Relaxed structures: Immm Li2PdO2(001) on P42/n Ag4SiO4(101)

6 cells of Li2PdO2(001) on 1 of Ag4SiO4(101), with [010] along [010]; the film is strained by −0.9% and −2.4% in the plane and +1.7% along its normal. The learned potential PET-MAD placed the film on the substrate, for up to three pairs of terminations. DFT then relaxed up to 6 Å on each side of the interface, with the rest of the substrate held and the rest of the film rigid, and the same atoms of each slab alone.

The interface (48 Ag, 60 Li, 108 O, 30 Pd and 12 Si atoms), relaxed in r2SCAN+rVV10:
258
Lattice="7.3961 0 0 0 8.7504 0 0 0 60.48" pbc="T T F"
O 0.759 3.264 7.246
Ag 1.616 1.443 7.43
Ag 5.052 5.008 7.48
O 2.464 8.317 7.6
O 4.976 0.315 8.101
Ag 4.138 2.467 8.192
Ag 0.98 6.978 8.181
O 7.091 5.389 8.507
Si 0.152 3.791 8.632
Si 3.741 8.165 8.634
O 4.182 6.602 8.769
O 6.176 2.993 9.065
Ag 2.92 4.978 9.334
Ag 6.529 0.443 9.513
O 1.25 3.72 9.86
O 3.211 8.69 10.119
Ag 2.342 1.916 10.229
Ag 6.147 6.161 10.334
Ag 5.088 3.384 10.875
O 0.452 0.692 11.162
Ag 1.316 7.492 11.273
O 2.425 5.73 11.621
Ag 4.534 0.236 11.737
O 4.966 6.502 12.096
Ag 0.804 4.439 12.161
O 6.903 2.802 12.521
Si 0 1.245 12.633
Si 3.698 5.62 12.633
O 4.191 4.064 12.746
O 6.14 0.334 13.153
Ag 2.895 2.44 13.158
Ag 6.593 6.607 13.488
O 1.256 1.167 13.68
Ag 2.408 8.172 14.016
O 3.205 6.187 14.088
Ag 6.106 3.588 14.346
Ag 4.989 0.779 14.874
O 0.493 6.93 15.132
Ag 1.29 4.945 15.204
O 2.442 3.2 15.539
Ag 4.501 6.51 15.731
Ag 0.803 1.926 16.061
O 4.954 4.033 16.066
O 6.903 0.303 16.474
Si 3.698 3.121 16.586
Si 0 7.497 16.586
O 4.191 1.565 16.698
O 6.14 6.585 17.106
Ag 2.895 8.692 17.11
Ag 6.593 4.108 17.441
O 1.256 7.418 17.632
O 3.205 3.688 18.04
Ag 2.408 5.673 17.968
Ag 6.106 1.089 18.298
Ag 4.989 7.03 18.826
O 0.493 4.431 19.084
Ag 1.29 2.446 19.156
O 2.442 0.701 19.492
Ag 4.501 4.011 19.684
O 4.954 1.534 20.018
Ag 0.803 8.178 20.014
O 6.903 6.555 20.426
Si 3.698 0.623 20.538
Si 0 4.998 20.538
O 4.191 7.816 20.65
O 6.14 4.086 21.058
Ag 2.895 6.193 21.063
Ag 6.593 1.609 21.393
O 1.256 4.919 21.585
Ag 2.408 3.174 21.92
O 3.205 1.189 21.993
Ag 6.106 7.341 22.251
Ag 4.989 4.531 22.779
O 0.493 1.933 23.036
Ag 1.29 8.698 23.109
O 2.442 6.953 23.444
Ag 4.501 1.512 23.636
Ag 0.803 5.679 23.966
O 4.954 7.786 23.971
O 6.903 4.056 24.379
Si 0 2.499 24.491
Si 3.698 6.874 24.491
O 4.191 5.317 24.603
Ag 2.9 3.706 25.021
O 6.114 1.644 25.052
Ag 6.57 7.943 25.415
O 1.278 2.412 25.513
Ag 2.308 0.625 25.912
O 3.19 7.441 25.948
Ag 6.184 4.843 26.135
Ag 4.924 2.141 26.857
Ag 1.155 6.275 27.052
O 0.187 8.195 27.288
O 2.645 4.738 27.408
Ag 4.413 8.012 27.576
Ag 1.084 3.365 27.836
O 5.237 5.451 27.805
O 7.029 1.875 28.199
Si 3.923 4.691 28.434
Si 7.115 0.292 28.615
O 4.201 3.094 28.778
Ag 2.757 1.386 29.133
O 5.637 8.597 29.182
Ag 2.331 7.155 29.405
Ag 6.528 6.142 29.517
O 0.88 0.057 29.764
Ag 6.49 3.186 29.817
O 3.73 5.505 29.818
Li 4.823 0.72 30.957
Li 4.048 4.004 31.048
Li 0.965 1.244 31.329
Li 4.295 6.602 31.277
Li 0.656 7.514 31.416
O 2.902 1.186 31.631
O 6.207 6.978 31.633
O 6.463 1.238 31.702
O 2.357 4.055 31.748
O 6.003 4.096 31.669
Li 0.572 4.291 31.712
O 2.477 7.032 31.738
Pd 6.319 8.488 33.047
Pd 2.637 2.618 33.074
Pd 6.249 2.651 33.088
Pd 2.489 5.547 33.093
Pd 6.174 5.569 33.069
Pd 2.673 8.492 33.065
O 2.713 1.172 34.513
O 6.371 1.175 34.474
O 2.514 4.078 34.508
O 6.204 4.127 34.499
O 2.568 7.034 34.497
O 6.262 7.019 34.464
Li 0.821 1.186 34.924
Li 0.731 7.023 34.948
Li 4.505 1.185 34.965
Li 0.69 4.093 34.963
Li 4.375 4.096 34.957
Li 4.414 7.024 34.963
Li 2.598 2.631 35.854
Li 6.294 2.651 35.866
Li 2.558 5.558 35.854
Li 6.256 5.558 35.866
Li 2.614 8.482 35.854
Li 6.313 8.481 35.864
O 0.741 2.639 36.326
O 4.451 2.643 36.331
O 0.711 5.561 36.326
O 4.41 5.561 36.327
O 0.756 8.477 36.325
O 4.468 8.474 36.33
Pd 0.741 1.184 37.737
Pd 4.439 1.184 37.737
Pd 0.741 4.101 37.737
Pd 4.439 4.101 37.737
Pd 0.741 7.018 37.737
Pd 4.439 7.018 37.737
O 0.741 2.644 39.151
O 4.439 2.644 39.151
O 0.741 5.561 39.151
O 4.439 5.561 39.151
O 0.741 8.478 39.151
O 4.439 8.478 39.151
Li 2.589 2.642 39.605
Li 6.287 2.642 39.605
Li 2.589 5.559 39.605
Li 6.287 5.559 39.605
Li 2.589 8.476 39.605
Li 6.287 8.476 39.605
Li 0.74 1.185 40.529
Li 4.438 1.185 40.529
Li 0.74 4.101 40.529
Li 4.438 4.101 40.529
Li 0.74 7.018 40.529
Li 4.438 7.018 40.529
O 2.589 1.183 40.983
O 6.287 1.183 40.983
O 2.589 4.1 40.983
O 6.287 4.1 40.983
O 2.589 7.017 40.983
O 6.287 7.017 40.983
Pd 2.59 2.642 42.395
Pd 6.288 2.642 42.395
Pd 2.59 5.559 42.395
Pd 6.288 5.559 42.395
Pd 2.59 8.476 42.395
Pd 6.288 8.476 42.395
O 2.59 1.186 43.809
O 6.288 1.186 43.809
O 2.59 4.102 43.809
O 6.288 4.102 43.809
O 2.59 7.019 43.809
O 6.288 7.019 43.809
Li 0.74 1.184 44.263
Li 4.438 1.184 44.263
Li 0.74 4.101 44.263
Li 4.438 4.101 44.263
Li 0.74 7.017 44.263
Li 4.438 7.017 44.263
Li 2.589 2.643 45.186
Li 6.287 2.643 45.186
Li 2.589 5.56 45.186
Li 6.287 5.56 45.186
Li 2.589 8.477 45.186
Li 6.287 8.477 45.186
O 0.74 2.642 45.641
O 4.438 2.642 45.641
O 0.74 5.558 45.641
O 4.438 5.558 45.641
O 0.74 8.475 45.641
O 4.438 8.475 45.641
Pd 0.741 1.184 47.053
Pd 4.439 1.184 47.053
Pd 0.741 4.101 47.053
Pd 4.439 4.101 47.053
Pd 0.741 7.018 47.053
Pd 4.439 7.018 47.053
O 0.741 2.644 48.461
O 4.439 2.644 48.461
O 0.741 5.561 48.461
O 4.439 5.561 48.461
O 0.741 8.477 48.461
O 4.439 8.477 48.461
Li 2.59 2.643 48.926
Li 6.288 2.643 48.926
Li 2.59 5.56 48.926
Li 6.288 5.56 48.926
Li 2.59 8.477 48.926
Li 6.288 8.477 48.926
Li 0.742 1.184 49.813
Li 4.44 1.184 49.813
Li 0.742 4.1 49.813
Li 4.44 4.1 49.813
Li 0.742 7.017 49.813
Li 4.44 7.017 49.813
O 2.591 1.184 50.291
O 6.289 1.184 50.291
O 2.591 4.101 50.291
O 6.289 4.101 50.291
O 2.591 7.018 50.291
O 6.289 7.018 50.291
Pd 2.592 2.644 51.717
Pd 6.29 2.644 51.717
Pd 2.592 5.561 51.717
Pd 6.29 5.561 51.717
Pd 2.592 8.478 51.717
Pd 6.29 8.478 51.717
O 2.596 1.186 53.099
O 6.294 1.186 53.099
O 2.596 4.102 53.099
O 6.294 4.102 53.099
O 2.596 7.019 53.099
O 6.294 7.019 53.099
Li 0.747 1.175 53.243
Li 4.445 1.175 53.243
Li 0.747 4.091 53.243
Li 4.445 4.091 53.243
Li 0.747 7.008 53.243
Li 4.445 7.008 53.243

The strained slab of Immm Li2PdO2(001) alone (60 Li, 60 O and 30 Pd atoms), relaxed in r2SCAN+rVV10:
150
Lattice="7.3961 0 0 0 8.7504 0 0 0 35.84" pbc="T T F"
Li 0.744 1.184 7.045
Li 4.442 1.175 7.044
Li 0.738 4.101 7.045
Li 4.436 4.092 7.045
Li 0.745 7.018 7.044
Li 4.443 7.009 7.046
O 2.593 1.19 7.201
O 6.291 1.19 7.201
O 2.587 4.106 7.201
O 6.285 4.106 7.202
O 2.594 7.023 7.201
O 6.292 7.023 7.201
Pd 2.595 2.647 8.592
Pd 6.293 2.647 8.592
Pd 2.595 5.564 8.592
Pd 6.293 5.565 8.592
Pd 2.597 8.481 8.592
Pd 6.295 8.481 8.592
O 2.6 1.189 10.02
O 6.298 1.189 10.02
O 2.597 4.106 10.019
O 6.295 4.106 10.02
O 2.6 7.023 10.02
O 6.298 7.023 10.02
Li 0.751 1.189 10.5
Li 4.449 1.189 10.5
Li 0.749 4.105 10.5
Li 4.447 4.106 10.5
Li 0.751 7.022 10.499
Li 4.449 7.023 10.499
Li 2.599 2.649 11.382
Li 6.297 2.648 11.383
Li 2.599 5.565 11.382
Li 6.297 5.565 11.382
Li 2.6 8.482 11.383
Li 6.298 8.482 11.382
O 0.75 2.648 11.854
O 4.448 2.648 11.854
O 0.75 5.564 11.854
O 4.448 5.564 11.854
O 0.751 8.481 11.854
O 4.449 8.481 11.854
Pd 0.752 1.189 13.264
Pd 4.45 1.189 13.264
Pd 0.752 4.106 13.264
Pd 4.45 4.106 13.264
Pd 0.752 7.023 13.264
Pd 4.45 7.023 13.264
O 0.752 2.649 14.678
O 4.45 2.649 14.678
O 0.752 5.566 14.678
O 4.45 5.566 14.678
O 0.752 8.483 14.678
O 4.45 8.483 14.678
Li 2.6 2.647 15.132
Li 6.298 2.647 15.132
Li 2.6 5.564 15.132
Li 6.298 5.564 15.132
Li 2.6 8.481 15.132
Li 6.298 8.481 15.132
Li 0.75 1.19 16.055
Li 4.449 1.19 16.055
Li 0.75 4.106 16.055
Li 4.449 4.106 16.055
Li 0.75 7.023 16.055
Li 4.449 7.023 16.055
O 2.6 1.188 16.51
O 6.298 1.188 16.51
O 2.6 4.105 16.51
O 6.298 4.105 16.51
O 2.6 7.022 16.51
O 6.298 7.022 16.51
Pd 2.601 2.647 17.922
Pd 6.299 2.647 17.922
Pd 2.601 5.564 17.922
Pd 6.299 5.564 17.922
Pd 2.601 8.481 17.922
Pd 6.299 8.481 17.922
O 2.601 1.191 19.335
O 6.299 1.191 19.335
O 2.601 4.107 19.335
O 6.299 4.107 19.335
O 2.601 7.024 19.335
O 6.299 7.024 19.335
Li 0.751 1.189 19.79
Li 4.449 1.189 19.79
Li 0.751 4.106 19.79
Li 4.449 4.106 19.79
Li 0.751 7.022 19.79
Li 4.449 7.022 19.79
Li 2.599 2.648 20.713
Li 6.298 2.648 20.713
Li 2.599 5.565 20.713
Li 6.298 5.565 20.713
Li 2.599 8.482 20.713
Li 6.298 8.482 20.713
O 0.75 2.647 21.168
O 4.449 2.647 21.168
O 0.75 5.563 21.168
O 4.449 5.563 21.168
O 0.75 8.48 21.168
O 4.449 8.48 21.168
Pd 0.752 1.189 22.579
Pd 4.45 1.189 22.579
Pd 0.752 4.106 22.579
Pd 4.45 4.106 22.579
Pd 0.752 7.023 22.579
Pd 4.45 7.023 22.579
O 0.752 2.649 23.988
O 4.45 2.649 23.988
O 0.752 5.566 23.988
O 4.45 5.566 23.988
O 0.752 8.482 23.988
O 4.45 8.482 23.988
Li 2.6 2.648 24.452
Li 6.298 2.648 24.452
Li 2.6 5.565 24.452
Li 6.298 5.565 24.452
Li 2.6 8.482 24.452
Li 6.298 8.482 24.452
Li 0.752 1.189 25.34
Li 4.45 1.189 25.34
Li 0.752 4.105 25.34
Li 4.45 4.105 25.34
Li 0.752 7.022 25.34
Li 4.45 7.022 25.34
O 2.602 1.19 25.818
O 6.3 1.19 25.818
O 2.602 4.106 25.818
O 6.3 4.106 25.818
O 2.602 7.023 25.818
O 6.3 7.023 25.818
Pd 2.603 2.649 27.244
Pd 6.301 2.649 27.244
Pd 2.603 5.566 27.244
Pd 6.301 5.566 27.244
Pd 2.603 8.483 27.244
Pd 6.301 8.483 27.244
O 2.607 1.191 28.626
O 6.305 1.191 28.626
O 2.607 4.107 28.626
O 6.305 4.107 28.626
O 2.607 7.024 28.626
O 6.305 7.024 28.626
Li 0.757 1.18 28.77
Li 4.455 1.18 28.77
Li 0.757 4.096 28.77
Li 4.455 4.096 28.77
Li 0.757 7.013 28.77
Li 4.455 7.013 28.77

The interface (48 Ag, 60 Li, 108 O, 30 Pd and 12 Si atoms), relaxed in r2SCAN+rVV10:
258
Lattice="7.3961 0 0 0 8.7504 0 0 0 60.48" pbc="T T F"
Ag 6.712 8.604 7.017
O 0.667 3.166 7.169
Ag 1.577 1.387 7.353
O 2.452 8.267 7.512
O 4.871 0.406 8.028
Ag 1.083 6.804 8.002
Ag 4.123 2.648 8.183
O 7.098 5.382 8.425
Si 0.122 3.794 8.55
Si 3.706 8.124 8.587
O 4.222 6.611 8.674
O 6.191 2.985 9.08
Ag 2.97 5.006 9.227
Ag 6.347 0.577 9.646
O 1.305 3.734 9.725
O 3.192 8.706 10.048
Ag 2.32 1.918 10.133
Ag 6.059 6.109 10.194
Ag 5.09 3.403 10.856
O 0.46 0.684 11.135
Ag 1.295 7.472 11.246
O 2.426 5.729 11.584
Ag 4.45 0.204 11.764
O 4.973 6.487 12.04
Ag 0.807 4.42 12.058
O 6.903 2.802 12.485
Si 0 1.245 12.598
Si 3.698 5.62 12.598
O 4.191 4.064 12.71
O 6.14 0.334 13.117
Ag 2.895 2.44 13.122
Ag 6.593 6.607 13.452
O 1.256 1.167 13.644
Ag 2.408 8.172 13.979
O 3.205 6.187 14.052
Ag 6.106 3.588 14.31
Ag 4.989 0.779 14.838
O 0.493 6.93 15.096
Ag 1.29 4.945 15.168
O 2.442 3.2 15.503
Ag 4.501 6.51 15.695
Ag 0.803 1.926 16.025
O 4.954 4.033 16.03
O 6.903 0.303 16.438
Si 3.698 3.121 16.55
Si 0 7.497 16.55
O 4.191 1.565 16.662
O 6.14 6.585 17.07
Ag 2.895 8.692 17.074
Ag 6.593 4.108 17.405
O 1.256 7.418 17.596
Ag 2.408 5.673 17.932
O 3.205 3.688 18.004
Ag 6.106 1.089 18.262
Ag 4.989 7.03 18.79
O 0.493 4.431 19.048
Ag 1.29 2.446 19.12
O 2.442 0.701 19.456
Ag 4.501 4.011 19.648
O 4.954 1.534 19.983
Ag 0.803 8.178 19.978
O 6.903 6.555 20.39
Si 3.698 0.623 20.502
Si 0 4.998 20.502
O 4.191 7.816 20.614
O 6.14 4.086 21.022
Ag 2.895 6.193 21.027
Ag 6.593 1.609 21.357
O 1.256 4.919 21.549
Ag 2.408 3.174 21.884
O 3.205 1.189 21.957
Ag 6.106 7.341 22.215
Ag 4.989 4.531 22.743
O 0.493 1.933 23
Ag 1.29 8.698 23.073
O 2.442 6.953 23.408
Ag 4.501 1.512 23.6
Ag 0.803 5.679 23.93
O 4.954 7.786 23.935
O 6.903 4.056 24.343
Si 0 2.499 24.455
Si 3.698 6.874 24.455
O 4.191 5.317 24.567
O 6.112 1.647 25.018
Ag 2.892 3.719 25.039
Ag 6.655 7.923 25.249
O 1.262 2.432 25.498
Ag 2.47 0.715 25.819
O 3.193 7.441 25.899
Ag 6.067 4.695 26.16
Ag 4.931 1.964 26.93
Ag 1.326 6.176 26.916
O 0.613 8.238 26.876
Ag 4.583 7.614 27.437
O 2.4 4.417 27.523
Ag 0.741 3.133 27.888
O 4.974 5.127 27.852
Si 7.37 0.023 28.286
O 6.824 1.537 28.26
Si 3.701 4.383 28.538
O 6.228 7.689 28.748
O 4.053 2.82 28.895
Ag 6.91 5.485 29.02
Ag 2.672 1.304 29.194
O 1.099 8.673 29.491
Ag 2.244 6.891 29.585
O 3.435 5.165 29.937
Ag 4.68 8.348 30.202
Li 3.814 3.608 31.111
Li 0.34 0.59 31.226
Li 3.857 6.082 31.549
Li 0.158 3.559 31.635
O 5.814 0.717 31.846
O 5.702 6.58 31.835
O 2.007 3.619 31.936
O 5.681 3.666 31.853
Li 0.163 6.548 31.875
O 2.076 0.758 31.953
O 2.016 6.582 31.956
Li 3.893 0.88 32.217
Pd 5.755 2.207 33.238
Pd 5.683 5.109 33.242
Pd 1.991 2.2 33.331
Pd 2.003 5.095 33.308
Pd 2.014 8.034 33.328
Pd 5.753 8.023 33.261
O 5.721 0.74 34.675
O 5.694 3.652 34.668
O 1.991 6.562 34.737
O 5.695 6.57 34.682
O 2.027 0.733 34.762
O 1.982 3.662 34.753
Li 0.172 0.735 35.17
Li 3.864 0.737 35.22
Li 3.84 3.648 35.157
Li 0.147 3.66 35.186
Li 0.15 6.564 35.189
Li 3.843 6.569 35.169
Li 2.003 2.197 36.095
Li 5.705 2.197 36.053
Li 1.997 5.109 36.092
Li 5.692 5.114 36.054
Li 2.005 8.026 36.094
Li 5.706 8.024 36.057
O 3.857 5.111 36.549
O 0.144 2.195 36.551
O 3.866 2.197 36.551
O 0.135 5.111 36.552
O 0.146 8.028 36.551
O 3.866 8.026 36.551
Pd 0.153 0.736 37.961
Pd 3.851 0.736 37.961
Pd 0.153 3.653 37.961
Pd 3.851 3.653 37.961
Pd 0.153 6.57 37.961
Pd 3.851 6.57 37.961
O 0.153 2.196 39.374
O 3.852 2.196 39.374
O 0.153 5.113 39.374
O 3.852 5.113 39.374
O 0.153 8.03 39.374
O 3.852 8.03 39.374
Li 2.001 2.194 39.829
Li 5.699 2.194 39.829
Li 2.001 5.111 39.829
Li 5.699 5.111 39.829
Li 2.001 8.028 39.829
Li 5.699 8.028 39.829
Li 0.152 0.736 40.752
Li 3.85 0.736 40.752
Li 0.152 3.653 40.752
Li 3.85 3.653 40.752
Li 0.152 6.57 40.752
Li 3.85 6.57 40.752
O 2.001 0.735 41.207
O 5.699 0.735 41.207
O 2.001 3.652 41.207
O 5.699 3.652 41.207
O 2.001 6.569 41.207
O 5.699 6.569 41.207
Pd 2.002 2.194 42.618
Pd 5.7 2.194 42.618
Pd 2.002 5.111 42.618
Pd 5.7 5.111 42.618
Pd 2.002 8.028 42.618
Pd 5.7 8.028 42.618
O 2.002 0.737 44.032
O 5.7 0.737 44.032
O 2.002 3.654 44.032
O 5.7 3.654 44.032
O 2.002 6.571 44.032
O 5.7 6.571 44.032
Li 0.152 0.736 44.486
Li 3.85 0.736 44.486
Li 0.152 3.652 44.486
Li 3.85 3.652 44.486
Li 0.152 6.569 44.486
Li 3.85 6.569 44.486
Li 2.001 2.195 45.41
Li 5.699 2.195 45.41
Li 2.001 5.112 45.41
Li 5.699 5.112 45.41
Li 2.001 8.028 45.41
Li 5.699 8.028 45.41
O 0.152 2.193 45.865
O 3.85 2.193 45.865
O 0.152 5.11 45.865
O 3.85 5.11 45.865
O 0.152 8.027 45.865
O 3.85 8.027 45.865
Pd 0.153 0.736 47.276
Pd 3.851 0.736 47.276
Pd 0.153 3.653 47.276
Pd 3.851 3.653 47.276
Pd 0.153 6.57 47.276
Pd 3.851 6.57 47.276
O 0.153 2.196 48.684
O 3.852 2.196 48.684
O 0.153 5.113 48.684
O 3.852 5.113 48.684
O 0.153 8.029 48.684
O 3.852 8.029 48.684
Li 2.002 2.195 49.149
Li 5.7 2.195 49.149
Li 2.002 5.112 49.149
Li 5.7 5.112 49.149
Li 2.002 8.028 49.149
Li 5.7 8.028 49.149
Li 0.154 0.736 50.037
Li 3.852 0.736 50.037
Li 0.154 3.652 50.037
Li 3.852 3.652 50.037
Li 0.154 6.569 50.037
Li 3.852 6.569 50.037
O 2.003 0.736 50.514
O 5.701 0.736 50.514
O 2.003 3.653 50.514
O 5.701 3.653 50.514
O 2.003 6.57 50.514
O 5.701 6.57 50.514
Pd 2.005 2.196 51.941
Pd 5.703 2.196 51.941
Pd 2.005 5.113 51.941
Pd 5.703 5.113 51.941
Pd 2.005 8.03 51.941
Pd 5.703 8.03 51.941
O 2.009 0.737 53.322
O 5.707 0.737 53.322
O 2.009 3.654 53.322
O 5.707 3.654 53.322
O 2.009 6.571 53.322
O 5.707 6.571 53.322
Li 0.159 0.727 53.467
Li 3.857 0.727 53.467
Li 0.159 3.643 53.467
Li 3.857 3.643 53.467
Li 0.159 6.56 53.467
Li 3.857 6.56 53.467
